Relaxed structures: F-43m ZnS(110) on Fm-3m PbTe(100)

6 cells of ZnS(110) on 6 of PbTe(100), with [1-1-1] along [011]; the film is strained by +4.9% and −1.1% in the plane and −1.4% along its normal. The learned potential PET-MAD placed the film on the substrate, for up to three pairs of terminations. DFT then relaxed up to 6 Å on each side of the interface, with the rest of the substrate held and the rest of the film rigid, and the same atoms of each slab alone.

The interface (42 Pb, 60 S, 42 Te and 60 Zn atoms), relaxed in r2SCAN+rVV10:
204
Lattice="9.2034 0 0 0 13.8051 0 0 0 53.76" pbc="T T F"
Te 2.296 2.303 7.093
Te 6.898 2.303 7.093
Te 2.296 6.905 7.093
Te 6.898 6.905 7.093
Te 2.296 11.506 7.093
Te 6.898 11.506 7.093
Pb 4.596 0.011 7.242
Pb 9.198 0.011 7.242
Pb 4.596 4.613 7.242
Pb 9.198 4.613 7.242
Pb 4.596 9.214 7.242
Pb 9.198 9.214 7.242
Pb 2.304 2.302 10.215
Pb 6.905 2.302 10.215
Pb 2.304 6.903 10.215
Pb 6.905 6.903 10.215
Pb 2.304 11.505 10.215
Pb 6.905 11.505 10.215
Te 0 4.597 10.314
Te 4.601 4.597 10.314
Te 0 9.199 10.314
Te 4.601 9.199 10.314
Te 0 13.801 10.314
Te 4.601 13.801 10.314
Pb 0 0 13.607
Pb 4.602 0 13.607
Te 2.301 2.301 13.607
Te 6.902 2.301 13.607
Pb 0 4.602 13.607
Pb 4.602 4.602 13.607
Te 2.301 6.902 13.607
Te 6.902 6.902 13.607
Pb 0 9.203 13.607
Pb 4.602 9.203 13.607
Te 2.301 11.504 13.607
Te 6.902 11.504 13.607
Te 0 0 16.861
Te 4.602 0 16.861
Pb 2.301 2.301 16.861
Pb 6.902 2.301 16.861
Te 0 4.602 16.861
Te 4.602 4.602 16.861
Pb 2.301 6.902 16.861
Pb 6.902 6.902 16.861
Te 0 9.203 16.861
Te 4.602 9.203 16.861
Pb 2.301 11.504 16.861
Pb 6.902 11.504 16.861
Pb 0 0 20.115
Pb 4.602 0 20.115
Te 2.301 2.301 20.115
Te 6.902 2.301 20.115
Pb 0 4.602 20.115
Pb 4.602 4.602 20.115
Te 2.301 6.902 20.115
Te 6.902 6.902 20.115
Pb 0 9.203 20.115
Pb 4.602 9.203 20.115
Te 2.301 11.504 20.115
Te 6.902 11.504 20.115
Pb 6.898 2.272 23.3
Te 9.163 0.001 23.435
Pb 2.284 2.28 23.44
Te 4.62 4.555 23.424
Pb 6.863 6.926 23.417
Te 0.033 9.156 23.352
Te 4.55 9.201 23.429
Te 9.166 4.573 23.484
Pb 2.335 6.862 23.514
Pb 6.915 11.441 23.472
Pb 2.249 11.507 23.456
Te 4.626 13.781 23.457
Te 2.3 2.265 26.481
Pb 4.535 4.537 26.548
Te 6.867 6.957 26.458
Pb 9.174 9.129 26.45
Te 6.923 11.406 26.521
Pb 4.602 13.8 26.525
Pb 9.187 0.064 26.578
Pb 9.12 4.718 26.551
Pb 4.517 9.341 26.56
Te 2.207 11.528 26.579
Te 2.338 6.83 26.656
Te 6.861 2.256 27.09
Zn 7.324 1.376 29.648
S 0.438 8.303 29.637
S 0.456 1.339 29.663
S 3.574 3.698 29.667
S 6.613 5.926 29.733
S 3.616 10.507 29.707
S 6.587 12.961 29.686
Zn 1.383 3.341 30.1
Zn 1.394 10.315 30.092
Zn 4.427 5.709 30.22
Zn 7.46 7.976 30.157
Zn 4.442 12.569 30.181
Zn 1.143 0.235 31.548
Zn 4.296 2.519 31.541
Zn 1.169 7.12 31.518
Zn 7.326 11.8 31.517
S 3.486 0.276 31.607
S 6.604 2.553 31.569
Zn 7.315 4.782 31.602
S 0.453 4.856 31.575
Zn 4.288 9.421 31.619
S 6.602 9.5 31.624
S 0.453 11.772 31.587
S 3.492 7.192 31.651
S 0.448 1.415 33.474
Zn 7.317 1.37 33.453
Zn 1.188 3.672 33.483
S 3.523 3.7 33.46
Zn 4.255 5.952 33.512
S 6.588 6.019 33.486
S 0.457 8.305 33.454
Zn 7.331 8.277 33.497
Zn 1.177 10.573 33.483
S 3.512 10.628 33.487
Zn 4.258 12.889 33.487
S 6.589 12.915 33.474
Zn 1.186 0.23 35.346
S 3.513 0.271 35.345
Zn 4.254 2.53 35.346
S 6.581 2.571 35.345
Zn 7.322 4.831 35.346
S 0.446 4.872 35.345
Zn 1.186 7.132 35.346
S 3.513 7.173 35.345
Zn 4.254 9.433 35.346
S 6.581 9.474 35.345
Zn 7.322 11.734 35.346
S 0.446 11.775 35.345
S 0.446 1.421 37.217
Zn 7.322 1.38 37.218
Zn 1.186 3.681 37.218
S 3.513 3.722 37.217
Zn 4.254 5.982 37.218
S 6.581 6.023 37.217
S 0.446 8.323 37.217
Zn 7.322 8.283 37.218
Zn 1.186 10.583 37.218
S 3.513 10.624 37.217
Zn 4.254 12.884 37.218
S 6.581 12.925 37.217
Zn 1.186 0.23 39.09
S 3.513 0.271 39.089
Zn 4.254 2.53 39.09
S 6.581 2.571 39.089
Zn 7.322 4.831 39.09
S 0.446 4.872 39.089
Zn 1.186 7.132 39.09
S 3.513 7.173 39.089
Zn 4.254 9.433 39.09
S 6.581 9.474 39.089
Zn 7.322 11.734 39.09
S 0.446 11.775 39.089
S 0.446 1.421 40.961
Zn 7.322 1.38 40.962
Zn 1.186 3.681 40.962
S 3.513 3.722 40.961
Zn 4.254 5.982 40.962
S 6.581 6.023 40.961
S 0.446 8.323 40.961
Zn 7.322 8.283 40.962
Zn 1.186 10.583 40.962
S 3.513 10.624 40.961
Zn 4.254 12.884 40.962
S 6.581 12.925 40.961
Zn 1.188 0.221 42.806
S 3.522 0.26 42.846
Zn 4.256 2.521 42.806
S 6.589 2.561 42.846
Zn 7.323 4.822 42.806
S 0.454 4.861 42.846
Zn 1.188 7.123 42.806
S 3.522 7.162 42.846
Zn 4.256 9.424 42.806
S 6.589 9.463 42.846
Zn 7.323 11.725 42.806
S 0.454 11.764 42.846
S 0.45 1.421 44.694
S 3.517 3.721 44.694
S 6.585 6.022 44.694
S 0.45 8.323 44.694
S 3.517 10.624 44.694
S 6.585 12.925 44.694
Zn 7.328 1.383 44.776
Zn 1.192 3.684 44.776
Zn 4.26 5.985 44.776
Zn 7.328 8.286 44.776
Zn 1.192 10.586 44.776
Zn 4.26 12.887 44.776
Zn 4.444 2.194 46.114
Zn 7.512 4.494 46.114
Zn 1.377 6.795 46.114
Zn 4.444 9.096 46.114
Zn 7.512 11.397 46.114
Zn 1.377 13.698 46.114
S 3.541 0.201 46.666
S 6.609 2.502 46.666
S 0.473 4.803 46.666
S 3.541 7.104 46.666
S 6.609 9.404 46.666
S 0.473 11.705 46.666

The strained slab of F-43m ZnS(110) alone (60 S and 60 Zn atoms), relaxed in r2SCAN+rVV10:
120
Lattice="9.2034 0 0 0 13.8051 0 0 0 30.24" pbc="T T F"
S 0.468 1.339 6.609
S 3.538 3.639 6.607
S 6.605 5.941 6.607
S 0.468 8.241 6.606
S 3.538 10.544 6.609
S 6.606 12.844 6.608
Zn 7.508 1.031 7.159
Zn 1.375 3.33 7.158
Zn 4.442 5.633 7.158
Zn 7.51 7.932 7.157
Zn 1.376 10.233 7.16
Zn 4.442 12.534 7.16
Zn 1.185 0.219 8.498
Zn 4.253 2.52 8.498
Zn 7.321 4.821 8.498
Zn 1.185 7.12 8.496
Zn 4.254 9.422 8.498
Zn 7.321 11.723 8.498
S 3.51 0.256 8.583
S 6.578 2.557 8.583
S 0.443 4.856 8.582
S 3.51 7.157 8.582
S 6.579 9.459 8.582
S 0.442 11.76 8.583
S 0.448 1.397 10.43
S 3.517 3.697 10.43
S 6.585 5.999 10.43
S 0.45 8.3 10.43
S 3.516 10.599 10.43
S 6.585 12.9 10.431
Zn 7.319 1.356 10.468
Zn 1.184 3.658 10.467
Zn 4.252 5.959 10.466
Zn 7.32 8.259 10.467
Zn 1.184 10.56 10.468
Zn 4.251 12.86 10.467
Zn 1.181 0.22 12.314
S 3.508 0.261 12.313
Zn 4.249 2.521 12.314
S 6.576 2.562 12.313
Zn 7.317 4.822 12.314
S 0.44 4.863 12.313
Zn 1.181 7.122 12.314
S 3.508 7.163 12.313
Zn 4.249 9.423 12.314
S 6.576 9.464 12.313
Zn 7.317 11.724 12.314
S 0.44 11.765 12.313
S 0.44 1.411 14.185
Zn 7.317 1.37 14.186
Zn 1.181 3.671 14.186
S 3.508 3.712 14.185
Zn 4.249 5.972 14.186
S 6.576 6.013 14.185
S 0.44 8.314 14.185
Zn 7.317 8.273 14.186
Zn 1.181 10.574 14.186
S 3.508 10.615 14.185
Zn 4.249 12.875 14.186
S 6.576 12.915 14.185
Zn 1.181 0.22 16.058
S 3.508 0.261 16.057
Zn 4.249 2.521 16.058
S 6.576 2.562 16.057
Zn 7.317 4.822 16.058
S 0.44 4.863 16.057
Zn 1.181 7.122 16.058
S 3.508 7.163 16.057
Zn 4.249 9.423 16.058
S 6.576 9.464 16.057
Zn 7.317 11.724 16.058
S 0.44 11.765 16.057
S 0.44 1.411 17.928
Zn 7.317 1.37 17.93
Zn 1.181 3.671 17.93
S 3.508 3.712 17.928
Zn 4.249 5.972 17.93
S 6.576 6.013 17.928
S 0.44 8.314 17.928
Zn 7.317 8.273 17.93
Zn 1.181 10.574 17.93
S 3.508 10.615 17.928
Zn 4.249 12.875 17.93
S 6.576 12.915 17.928
Zn 1.183 0.211 19.774
S 3.516 0.25 19.814
Zn 4.25 2.512 19.774
S 6.584 2.551 19.814
Zn 7.318 4.813 19.774
S 0.449 4.852 19.814
Zn 1.183 7.114 19.774
S 3.516 7.153 19.814
Zn 4.25 9.414 19.774
S 6.584 9.453 19.814
Zn 7.318 11.715 19.774
S 0.449 11.754 19.814
S 0.444 1.411 21.662
Zn 7.322 1.373 21.744
Zn 1.187 3.674 21.744
S 3.512 3.712 21.662
Zn 4.255 5.975 21.744
S 6.58 6.013 21.662
S 0.444 8.314 21.662
Zn 7.322 8.276 21.744
Zn 1.187 10.577 21.744
S 3.512 10.614 21.662
Zn 4.255 12.878 21.744
S 6.58 12.915 21.662
Zn 4.439 2.184 23.082
Zn 7.507 4.485 23.082
Zn 1.371 6.786 23.082
Zn 4.439 9.087 23.082
Zn 7.507 11.387 23.082
Zn 1.371 13.688 23.082
S 3.536 0.192 23.634
S 6.604 2.492 23.634
S 0.468 4.793 23.634
S 3.536 7.094 23.634
S 6.604 9.395 23.634
S 0.468 11.696 23.634
